Relaxed structures from a DFT study of these cases:
- bis(acetylacetonato)dioxomolybdenum adsorbed on a full inhibitor layer of aniline (bound by aniline → C6H6N* + ½ H2; 2.6 per nm²) on bare Mo(110)
- the reaction MoO2(acac)2 → MoO(acac)2* + O* (MoO2(acac)2 = bis(acetylacetonato)dioxomolybdenum) at a full inhibitor layer of aniline (bound by aniline → C6H6N* + ½ H2; 2.6 per nm²) on bare Mo(110)
- the reaction MoO2(acac)2 → C10H13MoO6* + H* (by C-H scission; MoO2(acac)2 = bis(acetylacetonato)dioxomolybdenum) at a full inhibitor layer of aniline (bound by aniline → C6H6N* + ½ H2; 2.6 per nm²) on bare Mo(110)
- bis(acetylacetonato)dioxomolybdenum adsorbed on a full inhibitor layer of aniline (bound by aniline → C6H6N* + ½ H2; 2.6 per nm²), less one molecule per cell, on bare Mo(110)
- the reaction MoO2(acac)2 → C10H13MoO6* + H* (by C-H scission; MoO2(acac)2 = bis(acetylacetonato)dioxomolybdenum) at a full inhibitor layer of aniline (bound by aniline → C6H6N* + ½ H2; 2.6 per nm²), less one molecule per cell, on bare Mo(110)

They can include metastable forms and reference structures, such as a clean host or a free molecule. Learned potentials proposed many of the starting structures, and made any amorphous part.

A slab (C34H38Mo89N4O6), relaxed in r2SCAN+rVV10 with the first 44 atoms held:
171
Lattice="12.9631 0 0 -6.1003 11.8623 0 0 0 30" pbc="T T F"
Mo 6.482 0 6
Mo 9.15 0.539 6
Mo 11.819 1.078 6
Mo 1.525 1.618 6
Mo 4.194 2.157 6
Mo 6.863 2.696 6
Mo 9.532 3.235 6
Mo -0.762 3.774 6
Mo 1.906 4.314 6
Mo 4.575 4.853 6
Mo 7.244 5.392 6
Mo -3.05 5.931 6
Mo -0.381 6.47 6
Mo 2.288 7.01 6
Mo 4.957 7.549 6
Mo 7.625 8.088 6
Mo -2.669 8.627 6
Mo 0 9.166 6
Mo 2.669 9.706 6
Mo 5.338 10.245 6
Mo -4.957 10.784 6
Mo -2.288 11.323 6
Mo 0 0 8.223
Mo 2.669 0.539 8.223
Mo 5.338 1.078 8.223
Mo 8.007 1.618 8.223
Mo 10.676 2.157 8.223
Mo 0.381 2.696 8.223
Mo 3.05 3.235 8.223
Mo 5.719 3.774 8.223
Mo 8.388 4.314 8.223
Mo -1.906 4.853 8.223
Mo 0.763 5.392 8.223
Mo 3.431 5.931 8.223
Mo 6.1 6.47 8.223
Mo 8.769 7.01 8.223
Mo -1.525 7.549 8.223
Mo 1.144 8.088 8.223
Mo 3.813 8.627 8.223
Mo 6.482 9.166 8.223
Mo -3.813 9.706 8.223
Mo -1.144 10.245 8.223
Mo 1.525 10.784 8.223
Mo 4.194 11.323 8.223
Mo 11.819 1.063 10.438
Mo 1.516 1.598 10.376
Mo 6.866 2.683 10.441
Mo 9.534 3.235 10.44
Mo 4.588 4.857 10.431
Mo 2.291 6.996 10.441
Mo 4.947 7.529 10.38
Mo -2.666 8.613 10.438
Mo 0.008 9.163 10.436
Mo -4.946 10.786 10.429
Mo 6.475 0.043 10.463
Mo 9.172 0.539 10.517
Mo 4.186 2.156 10.474
Mo -0.791 3.802 10.458
Mo 1.917 4.311 10.472
Mo 7.232 5.407 10.46
Mo -3.059 5.975 10.461
Mo -0.357 6.469 10.512
Mo 7.617 8.086 10.478
Mo 2.642 9.73 10.459
Mo 5.346 10.24 10.473
Mo -2.299 11.34 10.454
Mo 0.496 2.654 12.534
Mo 8.461 4.302 12.534
Mo 3.929 8.587 12.549
Mo -1.07 10.226 12.529
Mo 2.708 0.549 12.603
Mo 3.027 3.254 12.573
Mo 5.635 3.76 12.633
Mo -1.847 4.829 12.61
Mo 3.442 5.923 12.645
Mo 6.143 6.477 12.623
Mo 6.464 9.181 12.577
Mo -3.889 9.701 12.631
Mo 1.574 10.763 12.605
Mo -6.095 11.852 12.638
Mo 7.977 1.697 12.741
Mo 10.756 2.136 12.709
Mo -1.549 7.625 12.72
Mo 1.224 8.066 12.712
Mo 5.324 1.03 12.799
Mo 0.713 5.447 12.765
Mo 8.764 6.958 12.779
Mo 4.138 11.376 12.759
N 7.374 5.855 14.337
N -2.182 11.847 14.341
N -0.668 4.615 14.388
N 2.731 10.542 14.395
C 7.081 4.436 14.473
C -2.451 10.427 14.483
C -0.625 3.193 14.564
C 2.796 9.116 14.57
C 0.783 1.148 14.719
C 0.691 2.602 14.701
C 8.164 3.474 14.662
C 4.212 7.078 14.733
C 4.116 8.534 14.717
C -1.356 9.488 14.691
C 11.283 0.95 14.795
C 6.546 1.607 14.849
C 5.468 2.589 14.817
C 5.751 4.001 14.803
C 1.744 6.872 14.812
C -2.961 7.599 14.814
C -4.051 8.561 14.812
C -3.785 9.972 14.8
C 12.594 0.316 14.863
C 7.905 2.083 14.932
C 11.158 2.395 14.853
C 3.059 6.246 14.874
C -1.605 8.081 14.911
C 1.619 8.316 14.859
H 9.094 3.9 15.018
H 1.733 0.755 15.065
H 5.163 6.687 15.083
H -0.431 9.922 15.057
H 1.474 3.195 15.17
H -1.048 5.101 15.204
H 7.963 8.264 15.248
H 4.89 9.124 15.203
H -4.494 10.651 15.248
H 2.516 11.059 15.249
H 10.475 0.386 15.255
H 3.916 0.455 15.25
H 6.344 0.649 15.317
H 4.511 2.321 15.254
H 5.062 4.685 15.273
H 0.938 6.307 15.275
H 7.474 6.275 15.266
H -3.138 6.628 15.261
H 10.372 2.842 15.443
H 3.145 5.305 15.409
H 0.812 8.761 15.423
H 6.575 11.243 15.407
H 8.618 1.541 15.541
H -0.906 7.505 15.504
O 10.259 5.032 16.418
H -2.333 9.342 17.373
H 0.818 3.986 17.5
O 7.834 5.601 17.576
H 10.281 0.714 17.677
H 8.532 0.561 17.801
O 9.237 3.087 17.918
Mo 9.432 5.133 17.928
H 0.403 7.26 17.989
H -0.651 9.361 17.965
C -0.531 6.738 18.155
C -1.694 7.493 18.202
C -1.656 8.987 18.153
H 1.685 5.317 18.297
O -2.882 7 18.314
C 9.437 0.8 18.367
C 0.837 4.639 18.38
C -0.48 5.354 18.438
O -1.492 4.666 18.742
C 9.351 2.213 18.851
H -2.016 9.383 19.106
H 9.553 0.088 19.181
H 0.949 3.994 19.252
O 9.091 4.832 19.994
C 9.389 2.505 20.21
C 9.233 3.8 20.722
H 9.494 1.686 20.905
C 9.199 4.034 22.2
H 8.296 4.59 22.456
H 10.049 4.663 22.476
H 9.237 3.108 22.769

A slab (C34H38Mo89N4O6), relaxed in r2SCAN+rVV10 with the first 44 atoms held:
171
Lattice="12.9631 0 0 -6.1003 11.8623 0 0 0 30" pbc="T T F"
Mo 6.482 0 6
Mo 9.15 0.539 6
Mo 11.819 1.078 6
Mo 1.525 1.618 6
Mo 4.194 2.157 6
Mo 6.863 2.696 6
Mo 9.532 3.235 6
Mo -0.762 3.774 6
Mo 1.906 4.314 6
Mo 4.575 4.853 6
Mo 7.244 5.392 6
Mo -3.05 5.931 6
Mo -0.381 6.47 6
Mo 2.288 7.01 6
Mo 4.957 7.549 6
Mo 7.625 8.088 6
Mo -2.669 8.627 6
Mo 0 9.166 6
Mo 2.669 9.706 6
Mo 5.338 10.245 6
Mo -4.957 10.784 6
Mo -2.288 11.323 6
Mo 0 0 8.223
Mo 2.669 0.539 8.223
Mo 5.338 1.078 8.223
Mo 8.007 1.618 8.223
Mo 10.676 2.157 8.223
Mo 0.381 2.696 8.223
Mo 3.05 3.235 8.223
Mo 5.719 3.774 8.223
Mo 8.388 4.314 8.223
Mo -1.906 4.853 8.223
Mo 0.763 5.392 8.223
Mo 3.431 5.931 8.223
Mo 6.1 6.47 8.223
Mo 8.769 7.01 8.223
Mo -1.525 7.549 8.223
Mo 1.144 8.088 8.223
Mo 3.813 8.627 8.223
Mo 6.482 9.166 8.223
Mo -3.813 9.706 8.223
Mo -1.144 10.245 8.223
Mo 1.525 10.784 8.223
Mo 4.194 11.323 8.223
Mo 11.819 1.064 10.439
Mo 1.514 1.599 10.376
Mo 6.868 2.683 10.445
Mo 9.532 3.234 10.445
Mo 4.589 4.856 10.433
Mo 2.291 6.995 10.439
Mo 4.949 7.529 10.379
Mo -2.663 8.615 10.432
Mo 0.008 9.163 10.434
Mo -4.945 10.787 10.429
Mo 6.475 0.041 10.463
Mo 9.173 0.54 10.518
Mo 4.185 2.156 10.473
Mo -0.794 3.801 10.459
Mo 1.915 4.31 10.473
Mo 7.233 5.404 10.462
Mo -3.06 5.973 10.463
Mo -0.356 6.468 10.511
Mo 7.618 8.088 10.476
Mo 2.642 9.731 10.456
Mo 5.346 10.241 10.472
Mo -2.299 11.339 10.454
Mo 0.491 2.655 12.54
Mo 3.933 8.59 12.541
Mo -1.069 10.223 12.53
Mo 2.704 0.549 12.604
Mo 3.023 3.251 12.574
Mo 5.629 3.751 12.631
Mo 8.445 4.311 12.563
Mo -1.849 4.832 12.615
Mo 3.443 5.921 12.642
Mo 6.144 6.482 12.62
Mo 6.466 9.181 12.577
Mo -3.882 9.697 12.628
Mo 1.575 10.759 12.604
Mo -6.096 11.853 12.638
Mo 7.976 1.694 12.747
Mo 10.753 2.141 12.716
Mo -1.54 7.625 12.718
Mo 1.229 8.066 12.709
Mo 5.321 1.025 12.799
Mo 0.708 5.441 12.762
Mo 8.781 6.965 12.751
Mo 4.137 11.378 12.757
N 7.397 5.796 14.309
N -2.188 11.837 14.34
N -0.705 4.61 14.406
N 2.734 10.536 14.394
C 7.081 4.388 14.473
C -2.448 10.416 14.484
C -0.644 3.185 14.569
C 2.806 9.11 14.564
C 0.772 1.145 14.727
C 0.675 2.598 14.707
C 8.157 3.423 14.678
C 4.234 7.078 14.725
C 4.129 8.533 14.709
C -1.349 9.484 14.696
C 11.271 0.936 14.789
C 6.519 1.576 14.848
C 5.45 2.568 14.814
C 5.743 3.977 14.799
C 1.767 6.86 14.783
C -2.941 7.581 14.81
C 1.631 8.305 14.849
C -4.037 8.539 14.801
C -3.78 9.952 14.797
C 12.587 0.308 14.863
C 7.885 2.036 14.942
C 11.144 2.383 14.86
C 3.086 6.239 14.861
C -1.592 8.076 14.913
H 1.724 0.754 15.072
H 9.073 3.847 15.062
H 5.189 6.69 15.07
H -0.424 9.919 15.062
H 3.915 0.445 15.249
H 4.488 2.307 15.248
H 1.457 3.19 15.179
H 7.682 6.19 15.209
H 0.96 6.288 15.234
H 7.972 8.237 15.224
H 4.903 9.128 15.189
H -4.494 10.625 15.248
H 2.52 11.049 15.25
H 10.467 0.369 15.252
H 6.307 0.62 15.316
H 5.064 4.67 15.269
H -0.979 5.095 15.262
H -3.12 6.615 15.27
H 3.174 5.3 15.395
H 0.829 8.738 15.431
H 6.57 11.232 15.402
H 10.363 2.825 15.464
H -0.885 7.508 15.506
H 8.585 1.483 15.56
O 9.335 5.276 16.687
H 1.401 4.527 16.957
H 11.214 1.061 17.486
H -2.003 9.708 17.514
O -0.983 5.098 17.601
H 2.166 5.949 17.728
C 1.36 5.221 17.798
C 0.005 5.854 17.854
C -0.129 7.217 18.166
H 0.767 7.817 18.244
Mo 9.895 5.316 18.312
O -2.495 7.248 18.318
C -1.357 7.854 18.29
O 10.063 3.296 18.375
C -1.455 9.341 18.388
H -0.476 9.815 18.423
H 9.777 0.764 18.458
C 10.818 1.091 18.506
H 1.494 4.625 18.707
C 10.872 2.504 18.988
H 11.393 0.416 19.135
O 8.525 5.525 19.281
H -2.035 9.615 19.272
C -1.224 2.88 20.003
O -1.846 5.151 20.111
H -0.601 2.115 20.442
C -1.164 4.179 20.541
H 0.429 5.266 21.426
C -0.261 4.467 21.703
H 0.3 3.593 22.025
H -0.861 4.843 22.534

A slab (C34H38Mo89N4O6), relaxed in r2SCAN+rVV10 with the first 44 atoms held:
171
Lattice="12.9631 0 0 -6.1003 11.8623 0 0 0 30" pbc="T T F"
Mo 6.482 0 6
Mo 9.15 0.539 6
Mo 11.819 1.078 6
Mo 1.525 1.618 6
Mo 4.194 2.157 6
Mo 6.863 2.696 6
Mo 9.532 3.235 6
Mo -0.762 3.774 6
Mo 1.906 4.314 6
Mo 4.575 4.853 6
Mo 7.244 5.392 6
Mo -3.05 5.931 6
Mo -0.381 6.47 6
Mo 2.288 7.01 6
Mo 4.957 7.549 6
Mo 7.625 8.088 6
Mo -2.669 8.627 6
Mo 0 9.166 6
Mo 2.669 9.706 6
Mo 5.338 10.245 6
Mo -4.957 10.784 6
Mo -2.288 11.323 6
Mo 0 0 8.223
Mo 2.669 0.539 8.223
Mo 5.338 1.078 8.223
Mo 8.007 1.618 8.223
Mo 10.676 2.157 8.223
Mo 0.381 2.696 8.223
Mo 3.05 3.235 8.223
Mo 5.719 3.774 8.223
Mo 8.388 4.314 8.223
Mo -1.906 4.853 8.223
Mo 0.763 5.392 8.223
Mo 3.431 5.931 8.223
Mo 6.1 6.47 8.223
Mo 8.769 7.01 8.223
Mo -1.525 7.549 8.223
Mo 1.144 8.088 8.223
Mo 3.813 8.627 8.223
Mo 6.482 9.166 8.223
Mo -3.813 9.706 8.223
Mo -1.144 10.245 8.223
Mo 1.525 10.784 8.223
Mo 4.194 11.323 8.223
Mo 11.819 1.06 10.434
Mo 1.51 1.591 10.366
Mo 6.866 2.693 10.443
Mo 9.54 3.232 10.431
Mo -0.79 3.801 10.448
Mo 4.584 4.858 10.435
Mo 2.289 7.001 10.436
Mo 4.946 7.526 10.38
Mo -2.659 8.615 10.447
Mo 0.002 9.166 10.445
Mo -4.94 10.787 10.434
Mo 6.472 0.045 10.472
Mo 9.174 0.538 10.511
Mo 4.184 2.15 10.48
Mo 1.912 4.308 10.467
Mo 7.231 5.41 10.459
Mo -3.053 5.976 10.461
Mo -0.356 6.475 10.513
Mo 7.616 8.087 10.472
Mo 2.64 9.736 10.459
Mo 5.349 10.244 10.472
Mo -2.296 11.335 10.466
Mo 0.477 2.649 12.515
Mo 8.481 4.298 12.524
Mo 3.936 8.591 12.536
Mo 2.711 0.555 12.65
Mo 2.993 3.206 12.551
Mo -1.849 4.824 12.598
Mo 6.164 6.489 12.61
Mo 6.461 9.187 12.58
Mo -3.9 9.672 12.625
Mo -1.099 10.262 12.585
Mo 1.588 10.755 12.618
Mo -6.08 11.851 12.644
Mo 5.362 1.045 12.748
Mo 8.007 1.7 12.713
Mo 10.763 2.125 12.713
Mo 5.673 3.757 12.672
Mo 0.708 5.444 12.745
Mo 3.42 5.951 12.668
Mo -1.542 7.628 12.743
Mo 1.229 8.078 12.703
Mo 8.768 6.963 12.8
Mo 4.146 11.376 12.77
H 4.053 4.406 13.534
N 7.391 5.898 14.342
N -2.112 11.715 14.297
N -0.67 4.605 14.38
N 2.756 10.572 14.397
C 7.154 4.473 14.492
C -2.438 10.314 14.48
C -0.592 3.18 14.559
C 2.814 9.153 14.565
C 0.831 1.145 14.713
C 0.728 2.599 14.68
C 8.263 3.538 14.676
C 4.231 7.123 14.74
C 4.138 8.576 14.7
C -1.359 9.366 14.712
C 11.33 0.932 14.806
C 6.672 1.636 14.826
C 5.581 2.591 14.831
C 5.849 3.997 14.849
C 1.774 6.912 14.835
C -2.985 7.509 14.845
C -4.064 8.492 14.804
C -3.782 9.903 14.786
C 12.646 0.312 14.867
C 8.015 2.132 14.919
C 11.199 2.375 14.852
C 3.084 6.295 14.904
C 1.643 8.349 14.856
H 9.184 3.974 15.044
C -1.625 7.978 14.953
H 1.782 0.774 15.091
H 5.184 6.73 15.08
H -0.452 9.805 15.11
H 4.279 0.26 15.203
H 1.519 3.181 15.15
H -0.869 5.121 15.237
H 7.944 8.228 15.247
H 4.9 9.173 15.197
H 2.354 11.04 15.216
H 10.529 0.364 15.276
H 6.503 0.665 15.279
H 4.64 2.284 15.272
H 5.141 4.672 15.307
H 0.971 6.346 15.297
H 7.407 6.365 15.253
H -3.192 6.551 15.31
H -4.448 10.59 15.281
H 10.408 2.813 15.443
H 3.171 5.358 15.441
H 0.856 8.806 15.434
H 6.637 11.238 15.41
H 8.719 1.565 15.516
H -0.925 7.419 15.565
O 0.708 10.89 16.472
O 4.674 0.723 17.049
H 3.477 3.041 17.168
H 7.675 3.587 17.246
C 3.403 0.93 17.392
C 2.858 2.176 17.37
H 1.816 2.325 17.62
H -3.548 8.382 17.595
C -3.472 11.619 17.748
O -1.64 10.105 17.927
H -4.542 11.736 17.873
C -2.941 10.388 17.961
Mo -0.059 11.255 17.987
O 7.142 1.11 18.164
C 7.826 3.344 18.302
C -3.773 9.192 18.295
H -4.838 9.42 18.255
H 8.851 2.981 18.406
C 6.868 2.256 18.682
H 7.687 4.241 18.901
O 0.805 10.339 19.123
H -3.52 8.832 19.295
C 5.806 2.523 19.526
O 5.001 0.319 19.667
H 5.687 3.533 19.89
C 4.931 1.529 20.009
H 2.905 1.59 20.598
C 3.874 1.877 21.012
H 3.866 2.935 21.263
H 4.03 1.284 21.915

A slab (C34H38Mo89N4O6), relaxed in r2SCAN+rVV10 with the first 44 atoms held:
171
Lattice="12.9631 0 0 -6.1003 11.8623 0 0 0 30" pbc="T T F"
Mo 6.482 0 6
Mo 9.15 0.539 6
Mo 11.819 1.078 6
Mo 1.525 1.618 6
Mo 4.194 2.157 6
Mo 6.863 2.696 6
Mo 9.532 3.235 6
Mo -0.762 3.774 6
Mo 1.906 4.314 6
Mo 4.575 4.853 6
Mo 7.244 5.392 6
Mo -3.05 5.931 6
Mo -0.381 6.47 6
Mo 2.288 7.01 6
Mo 4.957 7.549 6
Mo 7.625 8.088 6
Mo -2.669 8.627 6
Mo 0 9.166 6
Mo 2.669 9.706 6
Mo 5.338 10.245 6
Mo -4.957 10.784 6
Mo -2.288 11.323 6
Mo 0 0 8.223
Mo 2.669 0.539 8.223
Mo 5.338 1.078 8.223
Mo 8.007 1.618 8.223
Mo 10.676 2.157 8.223
Mo 0.381 2.696 8.223
Mo 3.05 3.235 8.223
Mo 5.719 3.774 8.223
Mo 8.388 4.314 8.223
Mo -1.906 4.853 8.223
Mo 0.763 5.392 8.223
Mo 3.431 5.931 8.223
Mo 6.1 6.47 8.223
Mo 8.769 7.01 8.223
Mo -1.525 7.549 8.223
Mo 1.144 8.088 8.223
Mo 3.813 8.627 8.223
Mo 6.482 9.166 8.223
Mo -3.813 9.706 8.223
Mo -1.144 10.245 8.223
Mo 1.525 10.784 8.223
Mo 4.194 11.323 8.223
Mo 11.819 1.06 10.433
Mo 1.51 1.591 10.366
Mo 6.867 2.694 10.441
Mo 9.54 3.232 10.433
Mo -0.789 3.802 10.448
Mo 4.584 4.858 10.435
Mo 2.29 7.001 10.438
Mo 4.946 7.526 10.379
Mo -2.658 8.614 10.448
Mo 0.002 9.166 10.445
Mo -4.94 10.787 10.435
Mo 6.472 0.046 10.473
Mo 9.174 0.538 10.513
Mo 4.184 2.149 10.48
Mo 1.912 4.307 10.468
Mo 7.233 5.409 10.459
Mo -3.053 5.977 10.461
Mo -0.356 6.475 10.514
Mo 7.615 8.087 10.472
Mo 2.64 9.735 10.458
Mo 5.349 10.243 10.472
Mo -2.296 11.335 10.467
Mo 0.478 2.649 12.517
Mo 8.482 4.298 12.522
Mo 3.935 8.591 12.537
Mo 2.711 0.553 12.65
Mo 2.994 3.204 12.551
Mo -1.846 4.824 12.598
Mo 6.165 6.488 12.611
Mo 6.46 9.186 12.58
Mo -3.9 9.671 12.625
Mo -1.097 10.261 12.586
Mo 1.589 10.752 12.617
Mo -6.08 11.85 12.64
Mo 5.363 1.043 12.747
Mo 8.006 1.703 12.717
Mo 10.765 2.127 12.715
Mo 5.675 3.757 12.67
Mo 0.709 5.442 12.748
Mo 3.423 5.949 12.665
Mo -1.54 7.627 12.746
Mo 1.229 8.076 12.706
Mo 8.77 6.961 12.798
Mo 4.145 11.377 12.772
H 4.054 4.406 13.534
N 7.395 5.894 14.341
N -2.112 11.714 14.297
N -0.674 4.605 14.383
N 2.754 10.575 14.399
C 7.155 4.469 14.489
C -2.439 10.313 14.48
C -0.598 3.179 14.559
C 2.811 9.155 14.564
C 0.826 1.142 14.71
C 0.723 2.598 14.681
C 8.261 3.531 14.675
C 4.231 7.125 14.726
C 4.137 8.579 14.698
C -1.36 9.365 14.713
C 11.324 0.931 14.806
C 6.666 1.633 14.822
C 5.579 2.593 14.832
C 5.849 3.996 14.85
C 1.775 6.913 14.839
C -2.985 7.508 14.845
C -4.064 8.49 14.804
C -3.783 9.902 14.785
C 12.64 0.309 14.865
C 8.011 2.127 14.916
C 11.195 2.374 14.855
C 3.084 6.295 14.898
C 1.643 8.35 14.86
H 9.186 3.966 15.036
C -1.626 7.977 14.955
H 1.777 0.771 15.087
H 5.185 6.732 15.065
H -0.454 9.805 15.111
H 4.276 0.26 15.203
H 1.511 3.177 15.158
H -0.872 5.119 15.241
H 7.943 8.226 15.246
H 4.895 9.173 15.204
H 2.35 11.041 15.217
H 10.525 0.363 15.276
H 6.494 0.663 15.276
H 4.635 2.288 15.269
H 5.143 4.674 15.305
H 0.973 6.347 15.303
H 7.414 6.359 15.252
H -3.192 6.549 15.31
H -4.451 10.589 15.279
H 10.404 2.812 15.447
H 3.174 5.361 15.439
H 0.854 8.807 15.437
H 6.632 11.238 15.411
H 8.712 1.558 15.515
H -0.926 7.419 15.568
O 0.696 10.89 16.475
O 4.671 0.735 17.048
H 3.494 3.063 17.171
H 7.667 3.595 17.245
C 3.4 0.952 17.388
C 2.866 2.202 17.368
H 1.825 2.36 17.617
H -3.582 8.409 17.586
C -3.484 11.646 17.739
O -1.664 10.119 17.922
H -4.554 11.77 17.862
C -2.962 10.412 17.952
Mo -0.073 11.259 17.988
O 7.141 1.107 18.166
H 8.097 9.456 18.242
C 7.833 3.339 18.296
C -3.803 9.221 18.284
H 8.856 2.969 18.381
C 6.871 2.256 18.679
H 7.708 4.232 18.906
O 0.777 10.333 19.126
H -3.554 8.86 19.285
C 5.806 2.532 19.516
O 4.991 0.333 19.665
H 5.689 3.544 19.875
C 4.925 1.544 20.001
H 2.91 1.533 20.641
C 3.871 1.902 21.004
H 3.813 2.972 21.186
H 4.084 1.385 21.942

A slab (C34H38Mo89N4O6), relaxed in r2SCAN+rVV10 with the first 44 atoms held:
171
Lattice="12.9631 0 0 -6.1003 11.8623 0 0 0 30" pbc="T T F"
Mo 6.482 0 6
Mo 9.15 0.539 6
Mo 11.819 1.078 6
Mo 1.525 1.618 6
Mo 4.194 2.157 6
Mo 6.863 2.696 6
Mo 9.532 3.235 6
Mo -0.762 3.774 6
Mo 1.906 4.314 6
Mo 4.575 4.853 6
Mo 7.244 5.392 6
Mo -3.05 5.931 6
Mo -0.381 6.47 6
Mo 2.288 7.01 6
Mo 4.957 7.549 6
Mo 7.625 8.088 6
Mo -2.669 8.627 6
Mo 0 9.166 6
Mo 2.669 9.706 6
Mo 5.338 10.245 6
Mo -4.957 10.784 6
Mo -2.288 11.323 6
Mo 0 0 8.223
Mo 2.669 0.539 8.223
Mo 5.338 1.078 8.223
Mo 8.007 1.618 8.223
Mo 10.676 2.157 8.223
Mo 0.381 2.696 8.223
Mo 3.05 3.235 8.223
Mo 5.719 3.774 8.223
Mo 8.388 4.314 8.223
Mo -1.906 4.853 8.223
Mo 0.763 5.392 8.223
Mo 3.431 5.931 8.223
Mo 6.1 6.47 8.223
Mo 8.769 7.01 8.223
Mo -1.525 7.549 8.223
Mo 1.144 8.088 8.223
Mo 3.813 8.627 8.223
Mo 6.482 9.166 8.223
Mo -3.813 9.706 8.223
Mo -1.144 10.245 8.223
Mo 1.525 10.784 8.223
Mo 4.194 11.323 8.223
Mo 11.822 1.071 10.422
Mo 1.52 1.603 10.377
Mo 4.205 2.126 10.438
Mo 6.867 2.675 10.435
Mo 9.542 3.237 10.439
Mo 4.581 4.845 10.426
Mo 7.233 5.412 10.435
Mo 4.939 7.557 10.396
Mo -2.673 8.606 10.433
Mo -0.006 9.151 10.423
Mo -4.948 10.784 10.421
Mo 6.491 0.02 10.484
Mo 9.167 0.541 10.521
Mo -0.782 3.806 10.477
Mo 1.91 4.292 10.47
Mo -3.061 5.971 10.453
Mo -0.368 6.467 10.476
Mo 2.293 7.008 10.512
Mo 7.625 8.089 10.469
Mo 2.643 9.718 10.517
Mo 5.325 10.228 10.494
Mo -2.301 11.335 10.451
Mo 8.463 4.303 12.53
Mo -1.113 10.232 12.519
Mo 0.007 0.001 12.611
Mo 2.704 0.564 12.601
Mo 0.452 2.584 12.578
Mo 3.023 3.23 12.59
Mo 5.651 3.774 12.586
Mo -1.869 4.851 12.616
Mo 3.469 5.951 12.574
Mo 6.156 6.455 12.56
Mo 6.452 9.185 12.561
Mo -3.89 9.684 12.628
Mo 1.516 10.738 12.607
Mo 7.95 1.722 12.723
Mo 10.73 2.143 12.717
Mo -1.535 7.573 12.711
Mo 1.11 8.014 12.729
Mo 5.291 1.055 12.783
Mo 0.718 5.419 12.825
Mo 8.751 6.987 12.798
Mo 4.143 11.478 12.751
Mo 3.995 8.526 12.87
O 2.393 4.683 13.797
N 3.875 0.026 14.347
N 7.294 5.955 14.345
N 2.686 11.043 14.327
N -0.711 4.628 14.384
C 7.031 4.536 14.479
C -2.475 10.468 14.497
C -0.676 3.206 14.562
C 2.908 9.678 14.637
C 0.715 1.131 14.672
C 8.122 3.609 14.705
C 3.444 7.045 14.695
C -1.37 9.564 14.721
C 12.51 0.314 14.816
C 11.209 0.986 14.81
C 6.536 1.697 14.836
C 0.619 2.588 14.805
C 5.436 2.65 14.791
C 5.693 4.065 14.751
C 2.019 7.405 14.847
C -2.897 7.61 14.845
C -4.02 8.542 14.797
C 1.74 8.8 14.83
C -3.806 9.972 14.782
C 7.886 2.202 14.929
C 11.105 2.431 14.865
H 1.523 3.208 14.888
H 3.667 6.005 14.913
C -1.559 8.148 14.93
H 1.653 0.717 15.023
H 9.047 4.045 15.067
C 4.498 7.947 15.086
C 4.214 9.31 15.083
H -0.454 10.027 15.061
H 2.445 11.637 15.116
H 3.8 0.528 15.234
H 4.483 2.376 15.236
H 4.952 4.732 15.161
H 8.004 8.235 15.247
H 10.421 0.46 15.334
H 6.348 0.735 15.303
H -0.76 5.136 15.268
H 7.283 6.422 15.255
H -3.057 6.649 15.322
H -4.527 10.616 15.263
H 1.399 6.734 15.441
H 5.453 7.563 15.423
H 4.946 10.055 15.369
H 6.504 11.263 15.398
H 10.322 2.883 15.457
H -0.825 7.608 15.517
H 0.952 9.173 15.477
H 8.596 1.671 15.554
O 0.266 4.655 17.012
O 2.926 4.3 17.089
O 2.615 1.671 17.176
Mo 1.101 3.192 17.174
H 4.693 6.116 17.154
H 5.659 4.654 17.349
H -2.363 10.586 17.274
H 4.625 0.266 17.375
O -0.129 1.689 17.515
H 4.913 11.731 17.522
C 2.511 0.469 17.632
C 4.922 5.297 17.838
C -2.308 11.553 17.779
C 0.049 0.487 17.927
C -4.794 11.737 18.003
C 3.669 4.507 18.097
C 5.664 11.614 18.308
H -4.757 10.715 18.359
H 5.851 10.555 18.474
H 5.354 5.69 18.755
H -2.108 11.357 18.836
H 11.342 0.183 19.219
O 1.316 3.012 19.215
C 3.429 4.095 19.421
C 2.31 3.429 19.907
H 4.176 4.376 20.151
C 2.19 3.143 21.375
H 2.038 2.071 21.515
H 1.302 3.643 21.766
H 3.064 3.466 21.936
